Relaxed point defects in Sr3Si2As4 (C2/c)

Each is one defect in a periodic cell, named by the atoms that it adds and removes. Nearby atoms may have rearranged, and its site needn't be the most stable one. Unless it was free, the lattice is the bulk crystal's, which may come from another functional.

One interstitial Si atom (As24Si13Sr18, charge +1, atomic moments summing to 0.4 μB), loosely relaxed in r2SCAN+rVV10:
55
Lattice="0.6408 -8.4112 6.2193 0.6408 8.4112 6.2193 -13.1553 0 6.2245" pbc="T T T"
Sr -0.98 0.959 1.544
As -0.485 5.041 4.472
Sr -7.614 -1.079 4.641
As -0.591 1.081 4.579
Sr -2.974 3.071 4.627
As -5.348 1.103 4.701
Sr -2.937 -0.982 4.77
As -0.769 -3.282 4.856
Si -1.989 -5.292 5.264
Si -1.377 -3.061 7.209
Si -6.004 5.464 7.189
As -2.51 -5.146 7.587
Sr -0.202 1.145 7.591
As -7.092 3.343 7.61
As -11.784 -1.123 7.727
Sr -5.003 1.021 7.741
Sr -4.928 -3.123 7.786
As -7.29 -1.122 7.768
Sr -9.547 1.097 7.751
Sr -0.346 5.282 7.836
As -2.518 -1.103 7.908
As -2.873 3.443 7.944
As -2.665 7.411 7.924
As -7.377 -5.113 7.966
Si -8.515 -3.021 8.333
Si 0.672 -3.04 8.345
Si -3.971 5.549 8.358
Si -2.354 0.87 9.588
Si -3.358 3.203 10.244
Si -7.973 -5.418 10.294
Si -12.511 2.975 10.262
As -9.098 -3.326 10.664
As -4.533 5.229 10.708
Sr -11.546 -5.282 10.836
Sr -11.478 -1.108 10.847
As -9.229 -7.297 10.852
Sr -6.964 -1.015 10.852
As -9.226 1.123 10.87
As -4.404 1.117 10.891
As -0.268 1.07 10.876
Sr -6.897 3.157 10.886
As -9.36 5.095 11.045
As -4.839 -3.354 11.058
Sr -2.333 -1.575 11.184
Si -10.473 3 11.431
Si -5.948 -5.424 11.49
Si -9.911 5.403 13.381
As -11.043 3.322 13.768
As -6.612 -1.066 13.926
Sr -8.914 -3.152 13.969
As -11.262 -1.149 13.99
Sr -8.917 0.979 13.971
As -11.361 -5.126 14.137
Sr -4.315 1.096 14.05
Sr -10.883 -1.028 17.077

One interstitial Si atom (As24Si13Sr18, charge -1, atomic moments summing to 0.4 μB), relaxed in r2SCAN+rVV10:
55
Lattice="0.6408 -8.4112 6.2193 0.6408 8.4112 6.2193 -13.1553 0 6.2245" pbc="T T T"
Sr -0.889 1.059 1.59
As -0.528 5.122 4.509
Sr -7.556 -1.219 4.56
As -5.249 1.076 4.629
Sr -2.878 -0.914 4.732
As -0.577 1.161 4.706
Sr -2.96 3.147 4.662
As -0.774 -3.296 4.9
Si -1.924 -5.382 5.249
Si -1.377 -2.993 7.224
As -7.597 2.765 7.216
As -2.495 -5.089 7.585
Sr -4.958 -3.118 7.748
As -11.892 -1.199 7.838
As -7.34 -1.152 7.753
As -2.598 -1.101 7.83
Sr -9.711 0.885 7.805
Sr -5.077 1.075 7.776
Sr -0.356 1.087 7.827
Sr -0.333 5.216 7.819
As -2.84 3.393 7.933
As -2.408 7.437 7.865
As -7.4 -5.105 7.981
Si -8.527 -3.042 8.381
Si 0.666 -3.013 8.39
Si -3.737 5.63 8.352
Si -6.589 4.289 8.586
Si -7.972 -5.467 10.283
Si -3.317 3.063 10.274
Si -12.52 3.052 10.361
As -9.038 -3.344 10.731
As -4.327 5.191 10.718
As -9.204 -7.368 10.845
Sr -6.941 -0.977 10.827
Sr -11.489 -5.283 10.927
Sr -11.527 -1.121 10.948
As -9.315 1.11 10.913
As -4.509 1.147 10.854
As -0.055 1.134 10.928
Sr -2.319 -1.093 10.959
As -4.798 -3.34 11.096
Sr -6.939 3.058 11.175
As -9.363 5.113 11.183
Si -5.913 -5.483 11.364
Si -10.488 3.024 11.527
Si -5.07 -2.624 13.345
Si -9.958 5.371 13.489
As -6.541 -0.868 13.867
As -11.059 3.258 13.866
Sr -8.825 -3.148 14.035
Sr -8.938 0.962 14.006
Sr -4.219 1.109 13.986
As -11.253 -1.133 14.057
As -11.3 -5.068 14.252
Sr -10.884 -1 17.156

One interstitial Si atom (As24Si13Sr18, charge -3, atomic moments summing to 0.3 μB), loosely relaxed in r2SCAN+rVV10:
55
Lattice="0.6408 -8.4112 6.2193 0.6408 8.4112 6.2193 -13.1553 0 6.2245" pbc="T T T"
Sr -0.891 1.065 1.525
As -0.556 5.1 4.479
Sr -3.089 -1.07 4.566
As -0.642 1.132 4.646
Sr -7.735 -0.984 4.657
As -5.416 1.16 4.657
Sr -3.019 3.138 4.713
As -0.803 -3.304 4.872
Si -1.905 -5.446 5.22
Si -1.431 -3.022 7.181
Si -6.293 5.419 7.413
As -2.343 7.496 7.439
As -2.503 -5.13 7.598
As -7.287 3.255 7.588
As -2.617 -1.091 7.702
Sr -4.977 0.995 7.723
As -11.734 -1.092 7.77
As -7.313 -1.113 7.766
Sr -9.577 1.111 7.781
Sr -0.39 1.126 7.758
Sr -0.229 5.307 7.809
As -2.76 3.221 7.929
As -7.396 -5.131 7.982
Sr -4.947 -3.178 7.983
Si -8.517 -3.028 8.329
Si 0.615 -2.991 8.34
Si -3.032 5.53 8.496
Si -5.065 6.049 9.27
Si -7.99 -5.367 10.306
Si -3.321 2.919 10.293
Si -12.583 3.028 10.298
As -9.12 -3.262 10.66
Sr -2.319 -1.143 10.784
As -4.589 1.016 10.813
As 0.009 1.128 10.826
Sr -6.926 3.145 10.832
As -9.274 -7.22 10.896
Sr -11.555 -5.222 10.86
Sr -11.574 -1.082 10.892
Sr -6.962 -0.952 10.854
As -9.322 1.14 10.876
As -9.38 5.125 11.031
As -4.45 4.792 11.228
As -4.793 -3.268 11.302
Si -10.518 3.042 11.432
Si -5.946 -5.349 11.49
Si -9.917 5.411 13.384
As -11.063 3.329 13.786
Sr -9.014 -3.111 13.942
As -6.899 -1.004 13.87
As -11.319 -1.089 14.001
Sr -4.273 0.844 13.987
Sr -8.999 1.046 13.99
As -11.365 -5.057 14.169
Sr -10.92 -0.978 17.109

One interstitial As atom (As25Si12Sr18, charge +3), relaxed in r2SCAN+rVV10:
55
Lattice="0.6408 -8.4112 6.2193 0.6408 8.4112 6.2193 -13.1553 0 6.2245" pbc="T T T"
Sr -0.948 0.975 1.625
As -1.103 -3.356 4.662
Sr -7.672 -0.959 4.703
As -0.636 1.243 4.707
Sr -2.999 3.243 4.679
As -5.344 1.196 4.75
Sr -2.97 -0.658 4.883
Si -1.998 -5.55 5.346
Si -1.512 -3.011 7.161
Sr -0.18 5.14 7.277
As -2.544 -5.12 7.632
As -7.178 3.283 7.595
As -11.858 -1.153 7.696
Sr -9.631 1.087 7.723
As -7.328 -1.101 7.762
Sr -5.028 0.998 7.846
Sr -0.277 1.035 7.834
Sr -4.998 -3.1 7.903
As -2.632 -1.113 7.859
As -7.418 -5.085 7.956
As -2.599 7.061 7.99
As -2.641 3.169 8.117
Si 0.641 -3.007 8.159
Si -8.548 -2.993 8.348
As -4.977 6.44 8.741
Si -2.486 5.118 9.382
Si -12.568 3.095 10.243
Si -8.015 -5.358 10.279
Si -3.37 2.75 10.38
As 0.047 -3.221 10.464
As -9.158 -3.283 10.669
As -9.256 -7.234 10.817
Sr -11.601 -5.235 10.826
Sr -11.569 -1.022 10.806
Sr -7.086 -0.958 10.82
As -9.316 1.183 10.822
Sr -6.966 3.17 10.915
As -4.319 4.975 10.902
Sr -2.359 -1.1 10.951
As -4.683 0.994 10.969
As -0.082 1.044 10.998
As -9.365 5.156 11.043
As -4.841 -3.259 11.108
Si -10.52 3.073 11.405
Si -5.985 -5.368 11.466
Si -5.594 -3.06 13.289
Si -9.916 5.406 13.376
As -11.008 3.29 13.76
As -11.254 -1.144 13.89
As -6.699 -1.078 13.906
Sr -8.974 1.02 13.93
Sr -8.991 -3.184 13.988
As -11.408 -5.118 14.113
Sr -4.382 1.217 14.085
Sr -10.87 -0.953 17.013

One interstitial As atom (As25Si12Sr18, charge -1), relaxed in r2SCAN+rVV10:
55
Lattice="0.6408 -8.4112 6.2193 0.6408 8.4112 6.2193 -13.1553 0 6.2245" pbc="T T T"
Sr -0.895 1.036 1.594
As -0.502 5.117 4.505
Sr -7.509 -1.17 4.583
As -5.199 1.083 4.608
Sr -2.863 -0.922 4.733
As -0.556 1.147 4.703
Sr -2.925 3.151 4.685
As -0.757 -3.303 4.898
Si -1.905 -5.389 5.256
As -7.785 2.743 6.98
Si -1.356 -2.993 7.226
Si -5.751 5.703 7.23
As -2.473 -5.089 7.595
Sr -4.937 -3.107 7.766
As -11.896 -1.224 7.823
As -7.323 -1.149 7.76
As -2.584 -1.104 7.826
Sr -9.734 0.844 7.832
Sr -0.33 1.071 7.826
Sr -5.168 1.183 7.763
Sr -0.328 5.205 7.817
As -2.449 7.406 7.849
As -7.404 -5.097 7.939
As -2.789 3.367 7.955
Si -8.519 -3.035 8.367
Si 0.693 -3.028 8.384
Si -3.734 5.578 8.392
As -6.524 3.98 8.538
Si -7.963 -5.459 10.223
Si -3.3 3.048 10.287
Si -12.503 3.042 10.354
As -9.008 -3.344 10.71
As -9.179 -7.372 10.826
Sr -6.908 -0.988 10.833
As -4.489 1.126 10.849
As -4.315 5.177 10.75
Sr -11.46 -5.284 10.944
Sr -11.511 -1.142 10.947
Sr -2.286 -1.086 10.939
As -9.296 1.095 10.915
As -0.024 1.132 10.933
As -4.784 -3.346 11.159
Sr -6.928 3.039 11.189
As -9.336 5.101 11.169
Si -5.897 -5.484 11.271
Si -10.471 3.015 11.521
Si -9.941 5.36 13.473
As -6.495 -0.89 13.875
As -11.039 3.253 13.859
Sr -8.926 0.937 14.001
Sr -4.2 1.141 13.971
Sr -8.733 -3.181 14.069
As -11.211 -1.16 14.05
As -11.277 -5.08 14.252
Sr -10.859 -1.009 17.145

One interstitial As atom (As25Si12Sr18, charge +2, atomic moments summing to 0.5 μB), relaxed in r2SCAN+rVV10:
55
Lattice="0.6408 -8.4112 6.2193 0.6408 8.4112 6.2193 -13.1553 0 6.2245" pbc="T T T"
Sr -1.049 0.961 1.619
As -0.441 5.135 4.517
As -5.289 1.204 4.624
Sr -2.976 -0.952 4.687
Sr -7.536 -0.914 4.706
As -0.618 1.143 4.74
Sr -2.935 3.208 4.71
As -0.837 -3.269 4.872
Si -1.952 -5.367 5.286
Si -1.308 -3.005 7.212
Si -5.917 5.255 7.229
As -2.45 -5.085 7.63
As -6.986 3.171 7.607
As -7.211 -1.095 7.737
Sr -4.876 -3.13 7.785
As -2.513 -1.121 7.791
Sr -4.836 0.947 7.756
Sr -0.318 1.105 7.836
Sr -0.372 5.273 7.809
As -2.724 7.279 7.807
As -7.335 -5.093 7.928
As -11.824 -1.105 7.861
Sr -9.526 0.991 7.912
As -2.767 3.296 8.025
Si -8.451 -2.983 8.152
Si 0.725 -3.147 8.414
Si -3.899 5.382 8.421
Si -7.929 -5.25 10.261
Si -12.544 3.009 10.341
As -9.161 -3.157 10.377
Si -3.357 3.026 10.353
As -4.484 5.132 10.733
Sr -11.608 -5.209 10.815
Sr -6.921 -0.943 10.833
Sr -6.885 3.141 10.834
Sr -2.309 -1.074 10.91
Sr -11.555 -1.048 10.94
As -4.58 1.108 10.872
As -0.085 1.147 10.942
As -9.239 1.101 11.005
As -9.162 -7.023 11.064
As -4.752 -3.239 11.119
As -9.297 5.073 11.206
Si -5.882 -5.341 11.45
Si -10.494 2.968 11.465
Sr -8.902 -3.788 13.181
Si -9.991 5.444 13.489
As -11.057 3.323 13.789
As -11.045 -1.333 14.047
As -6.663 -1.295 13.983
Sr -4.259 1.128 13.977
Sr -8.872 1.072 14.112
As -11.393 -5.238 14.215
As -8.794 -1.881 15.343
Sr -10.9 -0.825 17.254

Sr in place of one Si atom (As24Si11Sr19, charge +2), relaxed in r2SCAN+rVV10:
54
Lattice="0.6408 -8.4112 6.2193 0.6408 8.4112 6.2193 -13.1553 0 6.2245" pbc="T T T"
Sr -0.85 0.997 1.443
Sr -3.011 -0.584 4.486
As -0.682 1.242 4.5
As -0.551 5.199 4.553
As -0.942 -3.395 4.673
As -5.359 1.271 4.708
Sr -2.952 3.28 4.752
Sr -7.538 -1.024 4.864
Si -2.705 -3.125 6.211
As -2.538 -5.125 7.437
As -11.707 -1.082 7.529
Si -5.93 5.424 7.492
As -2.626 -1.212 7.563
Sr -0.252 1.234 7.577
Sr -0.314 5.292 7.631
As -2.665 7.306 7.737
Sr 0.073 -2.938 7.782
Sr -4.969 0.978 7.784
As -7.077 3.323 7.785
As -7.263 -1.077 7.982
Sr -9.526 1.096 7.991
As -2.778 3.288 7.988
As -7.295 -5.039 8.117
Sr -5.023 -3.1 8.302
Si -8.522 -2.978 8.42
Si -3.774 5.413 8.458
Si -12.592 3.183 10.193
Si -3.319 2.872 10.274
Si -7.938 -5.307 10.467
Sr -11.814 -1.228 10.551
As -9.155 -3.252 10.717
Sr -2.276 -1.099 10.843
As 0.006 1 10.753
As -4.609 1.058 10.876
Sr -11.488 -5.304 10.993
As -4.17 5.08 10.953
As -9.105 -7.228 11.112
Sr -7.005 -0.979 11.105
Sr -6.818 3.176 11.081
As -9.336 4.96 11.058
Si -1.239 2.824 11.338
As -4.76 -3.2 11.387
As -9.693 0.788 11.462
Si -5.914 -5.294 11.646
Si -10.688 3.002 11.606
As -10.858 -0.587 13.375
Si -9.867 5.383 13.379
Sr -8.894 -3.123 13.95
Sr -4.294 1.08 14.015
As -10.995 3.355 13.953
As -11.15 -5.251 14.181
As -6.524 -1.113 14.212
Sr -8.632 1.156 14.32
Sr -10.775 -1.04 16.93

Sr in place of one Si atom (As24Si11Sr19, charge +4), loosely relaxed in r2SCAN+rVV10:
54
Lattice="0.6408 -8.4112 6.2193 0.6408 8.4112 6.2193 -13.1553 0 6.2245" pbc="T T T"
Sr -0.859 0.947 1.404
Sr -3.004 -0.616 4.513
As -0.593 1.218 4.512
As -0.503 5.156 4.549
As -0.923 -3.438 4.673
As -5.336 1.261 4.717
Sr -2.964 3.268 4.763
Sr -7.496 -1.017 4.872
Si -2.683 -3.148 6.219
As -2.498 -5.146 7.451
As -11.693 -1.091 7.476
Si -5.915 5.401 7.521
As -2.594 -1.23 7.578
Sr -0.327 1.229 7.63
Sr -0.304 5.266 7.637
Sr 0.075 -2.938 7.75
Sr -4.963 0.964 7.793
As -7.069 3.309 7.785
As -2.637 7.296 7.766
As -7.247 -1.105 7.982
Sr -9.494 1.068 7.966
As -2.782 3.279 7.999
As -7.265 -5.058 8.1
Sr -4.992 -3.123 8.323
Si -8.49 -3.011 8.381
Si -3.756 5.404 8.491
Si -12.652 3.163 10.093
Si -3.299 2.849 10.289
Si -7.911 -5.333 10.448
Sr -11.775 -1.339 10.474
As -9.153 -3.284 10.666
As 0.022 0.963 10.745
Sr -2.292 -1.109 10.86
As -4.611 1.042 10.89
Sr -11.476 -5.358 10.968
As -9.406 4.876 11.001
As -4.145 5.068 10.979
As -9.08 -7.253 11.089
Sr -6.972 -1.005 11.094
Sr -6.775 3.192 11.067
Si -1.222 2.79 11.347
As -4.731 -3.207 11.415
As -9.71 0.739 11.427
Si -5.894 -5.299 11.651
Si -10.632 2.933 11.668
As -10.875 -0.531 13.264
Si -9.857 5.384 13.321
Sr -8.867 -3.141 13.888
Sr -4.279 1.069 14.023
As -10.942 3.33 13.958
As -11.128 -5.262 14.165
As -6.534 -1.146 14.225
Sr -8.594 1.136 14.298
Sr -10.749 -1.044 16.894

Sr in place of one Si atom (As24Si11Sr19, charge -2), loosely relaxed in r2SCAN+rVV10:
54
Lattice="0.6408 -8.4112 6.2193 0.6408 8.4112 6.2193 -13.1553 0 6.2245" pbc="T T T"
Sr -0.958 0.96 1.548
Sr -2.992 -0.94 4.629
As -0.648 1.102 4.63
As -5.341 1.162 4.646
Sr -7.558 -1.081 4.662
Sr -2.929 3.165 4.651
As -0.495 5.014 4.824
As -0.848 -3.277 4.972
Si -1.97 -5.386 5.269
Si -1.911 -2.974 7.193
Si -5.93 5.391 7.177
As -2.741 -5.225 7.536
As -7.13 3.351 7.55
As -2.925 -0.973 7.684
Sr -0.289 1.083 7.735
As -2.688 7.27 7.739
Sr -5.053 -3.145 7.752
As -7.291 -1.157 7.786
As -11.761 -1.146 7.789
Sr -9.456 0.986 7.787
Sr -5.06 1.065 7.761
Sr -0.297 5.212 7.887
As -7.375 -5.083 7.982
As -11.712 2.869 8.023
As -2.786 3.265 7.971
Sr 0.636 -3.107 8.143
Si -3.886 5.369 8.331
Si -8.554 -3.017 8.354
Si -7.948 -5.359 10.315
Si -12.516 3.008 10.307
Si -3.356 3.002 10.297
As -9.087 -3.276 10.698
As -4.474 5.121 10.66
Sr -2.233 -1.158 10.787
As -9.129 -7.264 10.895
Sr -11.461 -0.98 10.948
Sr -6.905 -0.968 10.888
As -4.583 1.11 10.853
As -9.146 1.155 10.885
As -0.093 1.154 10.881
Sr -6.899 3.183 10.882
Sr -11.508 -5.277 10.954
As -4.75 -3.276 11.055
As -9.37 5.104 11.085
Si -5.897 -5.353 11.44
Si -10.469 2.976 11.481
Si -9.953 5.364 13.415
As -10.986 3.262 13.844
Sr -8.929 -3.117 14.014
As -6.536 -1.16 13.986
As -11 -0.75 13.988
Sr -4.328 1.024 13.962
Sr -8.755 1.051 13.993
Sr -10.873 -0.965 17.095

Sr in place of one Si atom (As24Si11Sr19, charge +3, atomic moments summing to 0.5 μB), relaxed in r2SCAN+rVV10:
54
Lattice="0.6408 -8.4112 6.2193 0.6408 8.4112 6.2193 -13.1553 0 6.2245" pbc="T T T"
Sr -0.841 0.96 1.414
Sr -3.004 -0.612 4.497
As -0.625 1.218 4.504
As -0.518 5.166 4.551
As -0.921 -3.428 4.669
As -5.339 1.256 4.708
Sr -2.952 3.262 4.758
Sr -7.511 -1.026 4.86
Si -2.684 -3.148 6.211
As -2.51 -5.15 7.44
As -11.694 -1.098 7.497
Si -5.917 5.404 7.503
As -2.603 -1.234 7.567
Sr -0.285 1.218 7.608
Sr -0.302 5.271 7.63
As -2.641 7.292 7.748
Sr 0.08 -2.952 7.764
Sr -4.96 0.959 7.786
As -7.065 3.306 7.781
As -7.246 -1.103 7.973
Sr -9.501 1.067 7.968
As -2.772 3.276 7.991
As -7.273 -5.059 8.105
Sr -5.002 -3.123 8.311
Si -8.5 -3.003 8.395
Si -3.758 5.4 8.473
Si -12.608 3.163 10.145
Si -3.3 2.85 10.278
Si -7.917 -5.33 10.453
Sr -11.782 -1.295 10.5
As -9.147 -3.279 10.688
As 0.022 0.969 10.747
Sr -2.275 -1.115 10.849
As -4.598 1.038 10.879
Sr -11.472 -5.35 10.973
As -9.363 4.906 11.028
As -4.149 5.065 10.965
As -9.085 -7.251 11.096
Sr -6.98 -1.003 11.09
Sr -6.784 3.171 11.07
Si -1.221 2.796 11.339
As -4.735 -3.214 11.398
As -9.697 0.754 11.437
Si -5.897 -5.307 11.644
Si -10.662 2.958 11.628
As -10.857 -0.569 13.307
Si -9.856 5.37 13.351
Sr -8.872 -3.146 13.913
As -10.968 3.33 13.948
Sr -4.283 1.061 14.015
As -11.13 -5.271 14.172
As -6.526 -1.139 14.212
Sr -8.609 1.137 14.306
Sr -10.753 -1.051 16.914

Sr in place of one Si atom (As24Si11Sr19, charge -1, atomic moments summing to 0.4 μB), loosely relaxed in r2SCAN+rVV10:
54
Lattice="0.6408 -8.4112 6.2193 0.6408 8.4112 6.2193 -13.1553 0 6.2245" pbc="T T T"
Sr -0.864 0.941 1.541
Sr -2.976 -0.762 4.559
As -0.604 1.167 4.61
Sr -7.539 -1.081 4.71
As -5.317 1.178 4.691
Sr -2.917 3.193 4.745
As -0.836 -3.336 4.834
As -0.532 5.064 4.766
Si -1.911 -5.5 5.218
Si -2.548 -3.085 6.433
Si -5.938 5.394 7.27
As -2.534 -5.178 7.574
As -7.079 3.315 7.619
As -2.552 -1.151 7.745
Sr -0.209 1.108 7.716
As -11.741 -1.146 7.78
As -7.272 -1.13 7.838
Sr -4.946 0.967 7.791
Sr -9.505 1.053 7.799
Sr -0.292 5.244 7.815
As -2.672 7.284 7.766
As -7.379 -5.112 7.994
Sr -5.067 -3.158 8.001
Sr 0.081 -3.053 8.01
As -11.805 3.053 7.956
As -2.762 3.27 8.003
Si -8.524 -3.019 8.38
Si -3.865 5.381 8.373
Si -12.521 3.108 10.243
Si -7.931 -5.379 10.337
Si -3.337 2.968 10.3
As -9.068 -3.288 10.711
As -4.397 5.113 10.731
As -9.117 -7.284 10.898
Sr -2.247 -1.139 10.888
Sr -11.435 -0.971 10.938
As -4.56 1.089 10.877
As -0.029 1.081 10.866
As -9.172 1.186 10.884
Sr -6.88 3.171 10.916
Sr -11.465 -5.288 10.967
Sr -6.941 -0.954 10.953
As -4.738 -3.262 11.148
As -9.317 5.122 11.105
Si -5.893 -5.345 11.506
Si -10.482 3.025 11.456
Si -9.91 5.377 13.423
As -10.987 3.292 13.829
Sr -8.967 -3.131 14.039
As -6.531 -1.145 14.044
As -11.084 -0.917 13.975
Sr -8.843 1.01 14.002
Sr -4.312 1.061 13.996
Sr -10.862 -1.033 17.051

Sr in place of one As atom (As23Si12Sr19, charge +1), loosely relaxed in r2SCAN+rVV10:
54
Lattice="0.6408 -8.4112 6.2193 0.6408 8.4112 6.2193 -13.1553 0 6.2245" pbc="T T T"
Sr -1.147 0.645 1.798
As -0.441 5.043 4.436
Sr -7.63 -1.034 4.685
As -5.349 1.14 4.74
Sr -2.941 3.142 4.741
Sr -2.963 -1.014 4.77
As -0.635 1.107 4.793
As -0.722 -3.296 4.897
Si -1.927 -5.333 5.311
Si -1.21 -2.905 7.34
Si -6.023 5.367 7.275
As -2.253 -5.093 7.679
As -7.199 3.293 7.661
Sr -0.42 5.195 7.659
As -7.266 -1.256 7.778
As -2.654 -1.149 7.841
Sr -9.452 0.886 7.848
Sr -4.99 0.952 7.843
Sr -4.882 -3.248 7.86
As -11.807 -1.239 7.853
Sr -0.441 1.057 7.867
As -2.779 7.193 7.853
As -2.847 3.264 8.041
As -7.388 -5.149 8.088
Si -8.583 -3.082 8.367
Si -3.997 5.319 8.458
Sr -11.451 -5.044 9.839
Si -12.645 2.872 9.851
Si -7.962 -5.321 10.427
Si -3.344 3.016 10.384
As -9.119 -3.243 10.771
As -4.48 5.104 10.798
Sr -2.235 -1.098 10.926
Sr -6.9 -0.984 10.895
As -9.196 1.116 10.851
As -9.4 -7.053 11.025
Sr -11.529 -0.993 11.014
As -4.534 1.112 10.95
As 0.085 1.262 11.026
Si -10.568 2.999 11.043
Sr -6.91 3.158 10.951
As -9.349 5.143 11.014
As -4.765 -3.299 11.182
Si -5.912 -5.376 11.565
Sr -11.995 -5.205 12.917
As -11.206 3.212 13.291
Si -9.969 5.306 13.317
Sr -8.849 1 13.943
As -6.578 -1.115 14.012
Sr -8.966 -3.043 14.086
As -11.18 -0.818 14.123
Sr -4.295 1.052 14.055
Si -12.229 -2.825 14.664
Sr -10.88 -0.914 17.187

Sr in place of one As atom (As23Si12Sr19, charge +3), relaxed in r2SCAN+rVV10:
54
Lattice="0.6408 -8.4112 6.2193 0.6408 8.4112 6.2193 -13.1553 0 6.2245" pbc="T T T"
Sr -1.146 0.646 1.631
As -0.515 1.265 4.564
Sr -7.558 -1.034 4.693
Sr -2.978 -0.94 4.752
As -5.307 1.141 4.753
Sr -2.964 3.165 4.761
As -0.505 5.185 4.777
As -0.727 -3.256 4.968
Si -1.917 -5.363 5.263
Si -1.408 -3.046 7.292
Si -5.981 5.356 7.26
As -2.367 -5.201 7.626
As -7.113 3.256 7.673
As -7.264 -1.289 7.796
As -11.808 -1.244 7.849
Sr -9.391 0.86 7.812
Sr -0.363 1.035 7.761
Sr -4.927 -3.265 7.869
As -2.605 -1.166 7.854
Sr -4.979 0.937 7.858
Sr -0.426 5.207 7.898
As -2.761 7.202 7.867
As -2.816 3.234 8.03
As -7.436 -5.195 8.09
Si -8.573 -3.109 8.414
Si -3.962 5.307 8.449
Si 0.471 -2.863 8.754
Sr -11.345 -5.017 9.821
Si -12.621 3.251 9.962
Si -7.929 -5.342 10.44
Si -3.337 3.013 10.358
As -9.073 -3.252 10.842
As -9.225 1.166 10.837
As -4.427 5.112 10.792
Sr -11.478 -0.978 10.917
Sr -6.879 -0.97 10.898
As -9.376 -7.074 11.008
Sr -2.275 -1.019 10.964
As -4.528 1.126 10.959
As 0.198 1.335 10.952
Sr -6.867 3.167 10.986
Si -10.501 3.096 11.066
As -9.28 5.187 11.066
As -4.755 -3.289 11.163
Si -5.875 -5.381 11.565
Sr -11.952 -4.947 12.903
As -11.238 3.214 13.281
Si -9.956 5.304 13.352
Sr -8.896 0.904 13.946
As -6.556 -1.133 14.017
Sr -8.764 -3.147 14.139
As -11.259 -1.327 14.055
Sr -4.318 1.045 14.071
Sr -10.816 -0.907 17.192

Sr in place of one As atom (As23Si12Sr19, charge +5), loosely relaxed in r2SCAN+rVV10:
54
Lattice="0.6408 -8.4112 6.2193 0.6408 8.4112 6.2193 -13.1553 0 6.2245" pbc="T T T"
Sr -1.154 0.582 1.44
As -0.472 1.28 4.476
Sr -7.445 -1.089 4.592
As -5.261 1.104 4.749
As -0.65 5.295 4.663
Sr -2.947 -0.97 4.79
Sr -3 3.141 4.769
As -0.66 -3.374 4.968
Si -1.873 -5.474 5.227
Si -1.504 -3.193 7.117
Si -5.958 5.355 7.216
As -2.36 -5.292 7.627
Sr -9.328 0.865 7.636
As -7.122 3.271 7.602
As -7.209 -1.279 7.703
As -11.797 -1.167 7.736
Sr -0.335 1.131 7.689
Sr -4.991 0.999 7.847
As -7.424 -5.187 7.945
Sr -4.932 -3.305 7.874
Sr -0.432 5.261 7.866
As -2.397 -1.203 8.012
As -2.779 3.244 8.024
As -2.773 7.237 7.988
Si -8.53 -3.101 8.293
Si -3.955 5.3 8.463
Si -0.193 -2.071 8.682
Si -7.91 -5.401 10.297
Sr -11.479 -5.242 10.29
Si -3.3 2.976 10.356
As -9.073 -3.308 10.644
As -9.183 1.118 10.717
As -9.229 -7.241 10.808
Sr -11.438 -1.075 10.822
Sr -6.845 -1.014 10.809
As -4.361 5.083 10.816
As -4.548 1.12 10.93
As 0.042 1.116 10.851
Sr -6.812 3.174 10.893
As -9.226 5.225 10.926
As -4.76 -3.333 11.113
Sr -2.451 -1.062 11.149
Si -10.22 3.095 11.052
Si -12.54 3.239 11.206
Si -5.884 -5.426 11.496
Si -9.908 5.438 13.241
As -11.211 3.322 13.346
Sr -8.731 -3.098 13.876
As -6.532 -1.122 13.92
Sr -8.873 0.932 13.857
As -11.369 -1.352 13.989
Sr -4.355 1.078 14.071
Sr -12.183 -4.708 14.322
Sr -10.798 -0.933 17.077

Sr in place of one As atom (As23Si12Sr19, charge +2, atomic moments summing to 0.4 μB), loosely relaxed in r2SCAN+rVV10:
54
Lattice="0.6408 -8.4112 6.2193 0.6408 8.4112 6.2193 -13.1553 0 6.2245" pbc="T T T"
Sr -1.133 0.665 1.726
As -0.464 5.091 4.615
Sr -7.597 -1.036 4.685
As -5.335 1.14 4.742
As -0.576 1.18 4.693
Sr -2.955 3.147 4.749
Sr -2.976 -0.97 4.756
As -0.735 -3.266 4.934
Si -1.928 -5.344 5.287
Si -1.326 -2.972 7.312
Si -6.008 5.36 7.263
As -2.32 -5.144 7.654
As -7.161 3.273 7.661
As -11.813 -1.252 7.847
As -7.278 -1.274 7.782
As -2.651 -1.155 7.839
Sr -9.433 0.871 7.823
Sr -4.994 0.944 7.847
Sr -0.407 1.041 7.816
Sr -0.43 5.195 7.779
Sr -4.919 -3.257 7.859
As -2.771 7.205 7.853
As -2.84 3.25 8.032
As -7.423 -5.179 8.08
Si -8.586 -3.1 8.385
Si -3.982 5.32 8.448
Si 0.67 -2.842 8.613
Sr -11.391 -5.011 9.812
Si -12.62 3.048 9.856
Si -7.948 -5.335 10.425
Si -3.345 3.015 10.366
As -9.092 -3.249 10.809
As -9.209 1.137 10.839
As -4.458 5.109 10.789
Sr -2.241 -1.063 10.937
Sr -6.887 -0.978 10.892
As -9.396 -7.062 11.007
Sr -11.504 -0.984 10.95
As -4.527 1.114 10.95
As 0.148 1.31 10.99
Si -10.542 3.038 11.044
Sr -6.888 3.157 10.966
As -9.318 5.157 11.039
As -4.76 -3.294 11.168
Si -5.896 -5.378 11.558
Sr -11.976 -5.06 12.88
As -11.238 3.199 13.274
Si -9.974 5.292 13.329
Sr -8.888 0.945 13.941
As -6.579 -1.129 14.012
Sr -8.868 -3.106 14.121
As -11.217 -1.073 14.077
Sr -4.314 1.045 14.058
Sr -10.849 -0.906 17.193
